Relaxed structures: In0.125Ga0.875As/Al0.25Ga0.75As0.75P0.25 on GaAs(001)

Each layer is strained to the substrate's lattice, and an alloy is one quasirandom cell.

A superlattice of the two layers (Al4As41Ga40In4P7), relaxed in r2SCAN:
96
Lattice="7.9917 0 0 0 7.9917 0 0 0 33.932" pbc="T T T"
Ga 0.039 4.018 0.644
Ga 3.961 4.017 0.745
In 0.022 7.978 0.672
Ga 3.97 7.972 0.761
As 6.021 4.091 2.056
As 1.975 3.999 2.181
As 5.922 7.895 2.17
As 2.063 0.002 2.267
Ga 2 2.017 3.645
In 5.995 2.027 3.614
Ga 1.998 5.978 3.641
Ga 5.992 5.965 3.62
As 0.084 1.999 5.14
As 3.914 2.008 5.135
As 4 5.974 5.055
As 7.987 5.989 5.059
Ga 0.013 4.01 6.514
Ga 3.982 4.008 6.498
Ga 0.011 7.974 6.512
Ga 3.983 7.972 6.497
As 2.014 4.009 7.918
As 5.977 3.995 7.898
As 2.001 7.978 7.937
As 5.988 7.99 7.917
Ga 2.014 2.013 9.331
Ga 5.976 2.011 9.33
Ga 2.012 5.979 9.331
Ga 5.973 5.979 9.328
As -0.001 2.085 10.708
As 0.007 5.908 10.688
As 3.996 1.996 10.788
As 3.98 5.993 10.766
Ga 0.014 4.011 12.199
Ga 3.987 4.008 12.198
In 0.024 7.98 12.216
Ga 3.975 7.976 12.202
As 5.993 4.082 13.59
As 2.005 3.994 13.653
As 5.893 7.899 13.665
As 2.099 0.005 13.755
Ga 2.03 2.024 15.129
In 5.97 2.009 15.138
Ga 2.025 5.969 15.116
Ga 5.968 5.98 15.128
As 0.009 5.997 16.511
As 0.102 1.991 16.603
As 3.988 5.972 16.582
As 3.9 2.011 16.676
Ga 0.018 4.015 17.952
Ga 3.98 4.015 18.043
Ga 0.065 7.968 17.98
Ga 3.931 7.967 18.026
As 6.014 7.986 19.35
As 1.967 4.019 19.411
As 6.027 3.998 19.389
P 1.976 7.966 19.391
Ga 1.946 1.949 20.734
Ga 6.05 1.98 20.779
Ga 1.945 6.042 20.781
Ga 6.05 6.01 20.788
P 0.017 1.978 22.131
As 3.984 1.98 22.116
As 3.992 6.014 22.136
P 0.009 6.011 22.152
Al 0.009 3.988 23.437
Ga 0.041 0.005 23.485
Ga 3.991 3.991 23.503
Al 3.954 0.008 23.552
P 1.982 0 24.878
As 1.981 3.997 24.885
As 6.013 3.997 24.886
As 6.009 7.991 24.879
Ga 1.989 1.95 26.245
Al 1.989 6.044 26.249
Ga 6.003 1.985 26.289
Al 6.003 6.008 26.299
As 0.014 1.98 27.685
As 3.983 1.97 27.671
As 0.016 6.016 27.689
As 3.981 6.028 27.675
Ga 3.986 3.995 29.036
Ga 0.041 0.006 29.129
Ga 3.951 0.006 29.145
Ga 0.011 3.994 29.062
As 5.982 3.994 30.448
P 1.984 0.012 30.499
As 6.004 0.007 30.515
As 2.01 3.986 30.451
Ga 1.969 6.018 31.813
Ga 1.973 1.977 31.858
Ga 6.02 2.025 31.899
Ga 6.018 5.972 31.887
P 0.013 2.089 33.195
P 0.028 5.909 33.154
As 3.96 6 33.248
As 3.984 1.994 33.291
